Relaxed surfaces of La2InSi2 (P4/mbm)

Miller indices refer to the conventional cell with roughly a = 7.5 Å, c = 4.4 Å. A slab's termination, or an adsorbate's site, needn't be the most stable one. Unless it was free, the lattice is the bulk crystal's, which may come from another functional.

A (201) slab (8 In, 16 La and 16 Si atoms), relaxed in r2SCAN+rVV10:
40
Lattice="7.5042 0 0 0 11.6787 0 0 0 25.544" pbc="T T F"
La 5.132 0.848 8.045
Si 4.673 3.958 7.977
La 6.124 6.688 8.045
Si 6.583 9.797 7.977
In 7.434 3.355 8.464
In 3.822 9.195 8.464
La 1.342 0.131 8.835
La 2.411 5.97 8.835
Si 2.97 2.795 9.126
Si 0.782 8.634 9.126
Si 6.692 1.603 10.627
Si 4.564 7.442 10.627
La 5.097 4.318 11.027
La 6.159 10.157 11.027
In 3.75 1.038 11.244
In 0.002 6.877 11.244
La 1.346 3.628 11.74
La 2.406 9.467 11.74
Si 0.861 0.517 11.887
Si 2.892 6.356 11.887
Si 6.644 4.947 13.657
Si 4.613 10.786 13.657
La 6.158 1.836 13.804
La 5.098 7.675 13.804
In 3.754 4.426 14.3
In 7.502 10.265 14.3
La 2.407 1.146 14.517
La 1.345 6.985 14.517
Si 0.812 3.861 14.917
Si 2.94 9.7 14.917
Si 4.534 2.669 16.418
Si 6.722 8.508 16.418
La 6.163 5.333 16.709
La 5.094 11.172 16.709
In 0.07 2.108 17.08
In 3.682 7.947 17.08
La 2.372 4.615 17.499
La 1.38 10.454 17.499
Si 2.831 1.506 17.567
Si 0.921 7.345 17.567

A (211) slab (16 In, 32 La and 32 Si atoms), relaxed in r2SCAN+rVV10:
80
Lattice="11.5172 0 0 5.2148 16.2975 0 0 0 26.3789" pbc="T T F"
In 5.248 16.183 8.083
La 15.139 13.189 8.749
Si 4.297 3.371 8.85
La 6.827 5.187 8.767
Si 12.606 11.486 8.85
La 3.302 0.413 8.932
Si 11.961 5.301 8.967
La 11.692 8.503 9.02
Si 8.79 13.537 8.96
In 6.517 1.727 9.151
La 10.051 2.803 9.21
In 3.389 9.752 9.204
La 6.821 11.006 9.311
Si 9.733 5.88 9.495
Si 6.527 14.062 9.469
La 3.321 6.245 9.622
Si 5.933 7.993 9.637
La 11.693 14.431 9.586
Si 14.409 16.081 9.622
In 10.079 11.262 10.071
In 1.781 3.138 10.247
La 8.592 8.252 11.324
Si 5.302 0.332 11.405
Si 5.974 6.433 11.396
Si 14.35 14.546 11.4
La 0.248 0.065 11.468
Si 13.663 8.44 11.46
In 8.414 4.681 11.747
La 5.04 3.506 11.827
La 13.377 11.619 11.799
In 5.211 12.845 11.856
La 11.724 5.967 11.975
La 8.55 14.132 11.973
Si 3.13 0.984 12.061
Si 11.479 9.101 12.103
La 8.198 1.198 12.331
Si 10.835 2.938 12.273
Si 7.652 11.115 12.303
La 5.041 9.344 12.388
In 3.487 6.261 13.215
In 11.832 14.404 13.164
La 1.906 3.169 14.048
La 10.278 11.321 13.991
Si 10.786 1.429 14.106
Si 7.667 9.55 14.076
Si 6.975 3.383 14.318
Si 3.84 11.564 14.275
La 6.769 6.533 14.406
La 15.112 14.698 14.404
In 10.108 7.819 14.523
La 5.064 0.861 14.552
La 13.459 9.045 14.58
In 6.905 15.984 14.632
La 9.856 4.302 14.911
Si 13.173 12.225 14.919
Si 4.802 4.036 14.974
Si 12.486 6.118 14.978
Si 9.345 14.232 14.983
La 6.727 12.413 15.055
In 8.324 1.229 16.132
In 5.24 9.403 16.308
Si 9.386 12.671 16.742
Si 12.427 4.583 16.756
La 3.626 6.234 16.793
La 11.998 14.419 16.757
Si 8.792 6.602 16.909
Si 5.586 14.785 16.884
La 8.497 9.658 17.068
La 11.57 1.564 17.169
In 3.588 2.64 17.228
In 11.93 10.913 17.175
La 6.802 3.954 17.447
Si 6.529 7.128 17.419
La 15.144 12.162 17.359
Si 14.875 15.364 17.412
Si 5.808 0.996 17.529
Si 14.23 9.179 17.529
La 11.697 7.476 17.63
La 8.492 15.478 17.611
In 10.071 4.481 18.296

A (210) slab (16 In, 32 La and 32 Si atoms), relaxed in r2SCAN+rVV10:
80
Lattice="8.9487 0 0 0 16.7799 0 0 0 29.0639" pbc="T T F"
In 0 15.133 8.06
Si 0 12.394 8.441
Si 0 7.828 8.532
Si 4.474 7.875 8.549
Si 4.474 12.11 8.522
La 2.201 10.015 8.731
La 6.748 10.015 8.731
La 2.192 0.831 9.3
La 6.757 0.831 9.3
La 2.253 6.065 9.54
La 6.695 6.065 9.54
In 0 3.397 9.769
In 4.474 3.39 9.752
La 2.358 13.635 10.091
La 6.591 13.635 10.091
Si 4.474 15.935 10.495
Si 4.474 11.346 10.703
Si 0 11.557 10.661
Si 0 15.776 10.749
In 0 8.382 11.133
In 4.474 8.462 11.137
Si 0 1.22 11.528
Si 4.474 1.266 11.483
Si 0 5.424 11.766
Si 4.474 5.409 11.78
La 2.237 3.243 12.427
La 6.712 3.243 12.427
La 2.195 10.699 12.74
La 6.754 10.699 12.74
In 0 13.483 12.764
In 4.474 13.344 12.861
La 2.295 16.181 12.899
La 6.653 16.181 12.899
La 2.255 6.867 13.485
La 6.694 6.867 13.485
Si 0 4.729 14.054
Si 4.474 4.692 14.08
Si 4.474 8.965 14.085
Si 0 8.92 14.196
In 0 1.639 14.522
In 4.474 1.717 14.541
Si 4.474 11.216 14.868
Si 0 11.171 14.979
Si 0 15.444 14.983
Si 4.474 15.407 15.01
La 2.219 13.269 15.578
La 6.729 13.269 15.578
La 2.179 3.954 16.165
La 6.77 3.954 16.165
In 0 6.791 16.203
In 4.474 6.653 16.3
La 2.279 9.437 16.324
La 6.67 9.437 16.324
La 2.237 0.113 16.637
La 6.711 0.113 16.637
Si 0 14.727 17.283
Si 4.474 14.712 17.298
Si 4.474 2.136 17.536
Si 0 2.09 17.581
In 0 11.674 17.927
In 4.474 11.754 17.931
Si 4.474 4.36 18.315
Si 4.474 8.579 18.403
Si 0 8.789 18.361
Si 0 4.201 18.569
La 2.116 6.501 18.973
La 6.832 6.501 18.973
In 0 16.746 19.312
In 4.474 16.739 19.295
La 2.221 14.07 19.524
La 6.728 14.07 19.524
La 2.282 2.525 19.764
La 6.666 2.525 19.764
La 2.274 10.121 20.333
La 6.675 10.121 20.333
Si 0 8.025 20.542
Si 0 12.261 20.515
Si 4.474 12.307 20.531
Si 4.474 7.742 20.623
In 4.474 5.003 21.004

A (110) slab (6 In, 12 La and 12 Si atoms), relaxed in r2SCAN+rVV10:
30
Lattice="4.4743 0 0 0 10.6125 0 0 0 31.5588" pbc="T T F"
In 0 10.521 8.123
La 2.237 2.44 8.572
Si 0 8.02 9.353
Si 0 3.806 10.248
La 2.237 6.107 10.322
Si 0 1.467 10.49
La 2.237 9.829 10.613
Si 0 7.95 11.721
La 2.237 2.714 12.368
In 0 5.364 13.028
In 0 0.034 13.169
La 2.237 7.971 13.884
Si 0 2.687 14.588
La 2.237 0.781 15.779
La 2.237 4.603 15.779
Si 0 6.809 15.779
Si 0 9.183 15.779
Si 0 2.687 16.971
La 2.237 7.971 17.675
In 0 0.034 18.389
In 0 5.364 18.531
La 2.237 2.714 19.19
Si 0 7.95 19.838
La 2.237 9.829 20.945
Si 0 1.467 21.068
La 2.237 6.107 21.237
Si 0 3.806 21.311
Si 0 8.02 22.205
La 2.237 2.44 22.987
In 0 10.521 23.436

A (211) slab (8 In, 16 La and 16 Si atoms), relaxed in r2SCAN+rVV10 with the first 17 atoms held:
40
Lattice="8.7368 0 0 4.154 10.7419 0 0 0 25.5225" pbc="T T F"
Si 8.094 7.763 10.692
La 5.064 8.701 10.875
In 0.931 1.504 10.991
La 9.689 5.048 11.106
Si 6.66 5.986 11.289
Si 3.437 3.156 11.437
La 4.133 0.057 11.477
In 10.599 8.249 12.333
Si 4.871 2.601 13.229
La 4.175 5.7 13.189
Si 5.802 10.513 13.377
La 7.356 0.709 13.56
In 7.377 4.253 13.675
La 7.398 7.798 13.791
Si 4.368 8.735 13.974
Si 9.883 5.905 14.122
La 1.841 2.807 14.161
La 8.674 0.231 7.93
Si 4.909 7.948 7.945
Si 10.364 5.066 8.114
La 7.314 5.977 8.185
In 7.328 9.389 8.32
La 3.234 2.343 8.45
Si 9.036 3.184 8.642
Si 5.735 0.408 8.765
La 10.564 8.072 8.766
In 4.185 5.475 9.253
La 6.437 2.978 10.478
Si 11.337 10.617 10.546
In 4.164 0.268 15.285
Si 2.523 5.316 15.939
La 10.676 8.42 15.917
Si 8.018 2.623 16.061
La 5.035 3.403 16.299
In 5.172 7.137 16.389
La 5.182 10.559 16.549
Si 6.694 0.713 16.565
Si 7.608 8.635 16.689
La 8.282 5.638 16.784
In 1.732 3.07 17.496

A (311) slab (10 In, 20 La and 20 Si atoms), relaxed in r2SCAN+rVV10:
50
Lattice="8.7368 0 0 1.8626 13.7563 0 0 0 25.5438" pbc="T T F"
La 8.707 0.934 7.951
La 3.332 3.06 8.057
Si 9.257 3.855 8.223
Si 2.54 11.741 8.606
In 4.949 13.279 8.678
Si 5.742 1.253 8.769
In 4.31 6.341 8.757
La 4.902 9.783 9.054
Si 7.939 8.979 9.214
La 8.235 11.999 9.263
La 6.607 4.082 9.891
La 0.965 6.389 9.882
Si 6.67 7.194 10.1
In 1.799 9.666 10.42
Si 7.184 1.057 10.605
In 1.016 2.8 10.658
Si 3.511 4.507 10.773
Si 5.762 12.08 11.139
La 2.72 13.042 11.357
La 4.177 1.486 11.496
La 4.137 7.343 12.065
Si 4.335 10.451 12.11
La 7.338 9.521 12.186
Si 4.936 4.325 12.676
In 7.377 6.005 12.772
In 8.308 12.884 12.772
Si 1.081 7.686 12.868
Si 1.681 1.56 13.434
La 7.415 2.49 13.357
La 1.88 4.668 13.479
La 1.839 10.525 14.048
La 5.159 12.726 14.187
Si 2.118 13.687 14.405
Si 2.505 7.504 14.771
In 5.001 9.211 14.886
Si 7.569 10.954 14.939
In 4.217 2.345 15.124
Si 8.083 4.817 15.444
La 5.051 5.622 15.662
La 8.146 7.929 15.653
La 6.518 0.012 16.281
Si 6.815 3.032 16.33
La 1.114 2.228 16.49
In 1.706 5.67 16.787
Si 9.012 10.758 16.775
Si 3.476 0.27 16.938
In 2.931 12.488 16.866
Si 5.497 8.156 17.321
La 2.685 8.951 17.487
La 6.046 11.076 17.592

A (110) slab (6 In, 12 La and 12 Si atoms), relaxed in r2SCAN+rVV10 with the first 12 atoms held:
30
Lattice="4.4743 0 0 0 10.6125 0 0 0 30.8179" pbc="T T F"
Si 0 7.959 12.385
La 2.237 2.653 13.126
In 0 0 13.858
In 0 5.306 13.858
La 2.237 7.959 14.59
Si 0 2.653 15.331
La 2.237 0.732 16.511
La 2.237 4.574 16.511
Si 0 6.779 16.511
Si 0 9.14 16.511
Si 0 2.653 17.692
La 2.237 7.959 18.433
La 2.237 7.959 7.923
In 0 5.412 8.636
In 0 10.507 8.636
La 2.237 2.653 9.149
Si 0 7.959 10
Si 0 1.471 11.022
Si 0 3.835 11.022
La 2.237 6.044 11.296
La 2.237 9.875 11.296
In 0 5.324 19.244
In 0 10.595 19.244
La 2.237 2.653 19.911
Si 0 7.959 20.632
Si 0 1.465 21.656
Si 0 3.841 21.656
La 2.237 6.005 22.029
La 2.237 9.914 22.029
Si 0 7.959 22.943

A (210) slab (8 In, 16 La and 16 Si atoms), relaxed in r2SCAN+rVV10 with the first 15 atoms held:
40
Lattice="4.4743 0 0 0 16.7799 0 0 0 28.6906" pbc="T T F"
La 2.237 3.211 12.246
La 2.237 10.675 12.709
In 0 13.424 12.854
La 2.237 16.172 12.999
La 2.237 6.857 13.461
Si 0 4.661 13.974
Si 0 8.948 14.159
In 0 1.678 14.532
Si 0 11.188 14.905
Si 0 15.475 15.09
La 2.237 13.279 15.602
La 2.237 3.964 16.065
In 0 6.712 16.21
La 2.237 9.46 16.355
La 2.237 0.145 16.817
In 0 15.031 8.01
Si 0 7.864 8.484
Si 0 12.259 8.452
La 2.237 10.027 8.665
La 2.237 0.661 9.26
La 2.237 6.07 9.475
In 0 3.322 9.63
La 2.237 13.555 10.166
Si 0 11.422 10.67
Si 0 15.74 10.748
In 0 8.427 11.08
Si 0 1.182 11.455
Si 0 5.391 11.691
Si 0 14.724 17.367
Si 0 2.173 17.547
In 0 11.73 17.98
Si 0 8.756 18.394
Si 0 4.328 18.46
La 2.237 6.549 19.006
In 0 0.031 19.393
La 2.237 14.114 19.583
La 2.237 2.556 19.679
La 2.237 10.183 20.366
Si 0 7.967 20.563
Si 0 12.337 20.578

A (221) slab (10 In, 20 La and 20 Si atoms), relaxed in r2SCAN+rVV10 with the first 19 atoms held:
50
Lattice="10.6125 0 0 5.3063 10.4036 0 0 0 26.5467" pbc="T T F"
In 5.306 1.142 11.369
In 10.613 1.142 11.369
Si 3.833 6.344 11.369
Si 12.085 6.344 11.369
La 2.653 3.44 11.88
Si 7.959 5.742 12.384
La 6.038 8.268 12.51
La 9.881 8.268 12.51
Si 2.653 0.391 12.636
La 7.959 2.693 13.14
In 5.306 4.991 13.651
In 10.613 4.991 13.651
Si 12.085 10.193 13.651
Si 14.446 10.193 13.651
La 13.266 7.288 14.163
Si 7.959 9.591 14.666
La 4.574 1.713 14.792
La 11.344 1.713 14.792
Si 2.653 4.24 14.918
La 6.072 0.599 8.045
La 9.847 0.599 8.045
Si 13.266 8.501 8.005
Si 7.959 2.904 8.103
La 13.266 5.449 8.575
Si 1.471 2.416 9.139
Si 3.835 2.416 9.139
In 5.153 7.674 9.099
In 10.766 7.674 9.099
La 7.959 9.966 9.65
La 6.076 4.462 10.112
La 9.843 4.462 10.112
Si 7.959 1.843 10.168
Si 7.959 6.944 10.366
La 13.266 9.291 10.964
La 7.959 6.488 15.319
Si 6.762 3.601 16.004
Si 9.157 3.601 16.004
In 5.258 8.896 16.133
In 10.661 8.896 16.133
La 7.959 0.636 16.517
Si 2.653 3.033 16.985
La 4.536 5.628 17.085
La 11.383 5.628 17.085
Si 13.266 8.057 17.138
La 7.959 10.299 17.741
In 5.26 2.428 18.109
In 10.659 2.428 18.109
Si 6.792 7.447 18.051
Si 9.126 7.447 18.051
La 7.959 4.658 18.645

A (320) slab (12 In, 24 La and 24 Si atoms), relaxed in r2SCAN+rVV10 with the first 25 atoms held:
60
Lattice="4.4743 0 0 0 27.0567 0 0 0 29.2851" pbc="T T F"
In 0 24.975 12.099
Si 0 6.012 12.216
Si 0 12.604 12.331
La 2.237 22.23 12.297
La 2.237 14.766 12.763
In 0 3.122 13.14
La 2.237 18.534 13.517
Si 0 20.696 13.949
La 2.237 11.07 13.983
Si 0 0.231 14.064
In 0 8.325 14.181
Si 0 16.419 14.297
La 2.237 5.58 14.378
Si 0 23.011 14.412
La 2.237 25.173 14.844
In 0 13.528 15.221
La 2.237 1.884 15.598
Si 0 4.046 16.03
Si 0 10.638 16.145
La 2.237 21.477 16.064
In 0 18.732 16.262
Si 0 26.825 16.379
Si 0 6.361 16.493
La 2.237 15.986 16.459
La 2.237 8.523 16.926
Si 0 23.184 7.934
La 2.237 1.643 8.187
In 0 4.218 8.219
La 2.237 21.011 8.408
Si 0 18.841 8.466
La 2.237 24.789 9.302
Si 0 0.01 9.585
La 2.237 17.204 9.678
Si 0 6.441 9.898
In 0 14.527 10.213
Si 0 22.668 10.183
Si 0 2.25 10.276
La 2.237 11.998 10.251
La 2.237 4.42 10.785
In 0 19.774 10.968
La 2.237 8.103 11.29
Si 0 10.35 11.67
La 2.237 0.65 11.865
Si 0 16.872 11.946
In 0 23.926 17.405
La 2.237 12.186 17.805
In 0 2.141 18.161
La 2.237 4.809 18.188
Si 0 21.051 18.183
Si 0 14.439 18.28
Si 0 10.088 18.448
Si 0 16.773 18.555
La 2.237 26.491 18.677
La 2.237 19.013 18.916
In 0 7.335 19.188
Si 0 24.854 19.899
La 2.237 22.681 19.998
La 2.237 15.426 20.232
Si 0 20.507 20.488
In 0 17.811 21.198

A (100) slab (4 In, 8 La and 8 Si atoms), relaxed in r2SCAN+rVV10:
20
Lattice="4.4743 0 0 0 7.5042 0 0 0 29.6133" pbc="T T F"
La 2.237 5.136 8.013
Si 0 3.082 8.359
In 0 7.47 9.301
Si 0 4.638 10.115
La 2.237 2.35 10.46
La 2.237 6.093 11.707
Si 0 0.801 12.09
In 0 3.689 12.896
Si 0 6.672 13.833
La 2.237 1.34 14.275
La 2.237 5.092 15.338
Si 0 2.92 15.78
In 0 7.441 16.717
Si 0 4.553 17.523
La 2.237 2.341 17.907
La 2.237 6.102 19.153
Si 0 0.886 19.498
In 0 3.718 20.313
Si 0 6.834 21.255
La 2.237 1.384 21.601

A (310) slab (10 In, 20 La and 20 Si atoms), relaxed in r2SCAN+rVV10:
50
Lattice="4.4743 0 0 0 23.7303 0 0 0 26.4495" pbc="T T F"
La 2.237 14.087 8.026
Si 0 21.219 8.115
La 2.237 9.891 8.182
Si 0 1.927 8.611
Si 0 7.899 8.561
La 2.237 23.374 8.553
In 0 16.533 8.701
In 0 4.906 8.814
Si 0 12.065 8.934
La 2.237 19.294 8.88
Si 0 14.134 10.133
La 2.237 2.948 10.508
La 2.237 6.874 10.478
Si 0 0.776 10.691
In 0 21.441 10.755
In 0 9.53 10.855
Si 0 18.271 10.969
La 2.237 12.193 11.314
La 2.237 16.034 11.326
Si 0 4.907 11.663
La 2.237 23.464 12.608
Si 0 7.009 12.753
La 2.237 19.483 12.838
In 0 2.373 13.225
In 0 14.238 13.225
Si 0 17.263 13.152
Si 0 11.214 13.297
La 2.237 8.993 13.611
Si 0 21.467 13.697
La 2.237 5.013 13.841
Si 0 23.569 14.786
La 2.237 12.442 15.124
La 2.237 16.283 15.135
Si 0 10.206 15.481
In 0 18.947 15.595
In 0 7.035 15.695
Si 0 3.97 15.759
La 2.237 1.798 15.941
La 2.237 21.603 15.971
Si 0 14.342 16.316
Si 0 16.411 17.516
La 2.237 9.182 17.569
In 0 23.571 17.635
In 0 11.943 17.748
Si 0 2.819 17.839
La 2.237 5.103 17.896
Si 0 20.577 17.888
Si 0 7.257 18.335
La 2.237 18.586 18.267
La 2.237 14.389 18.424
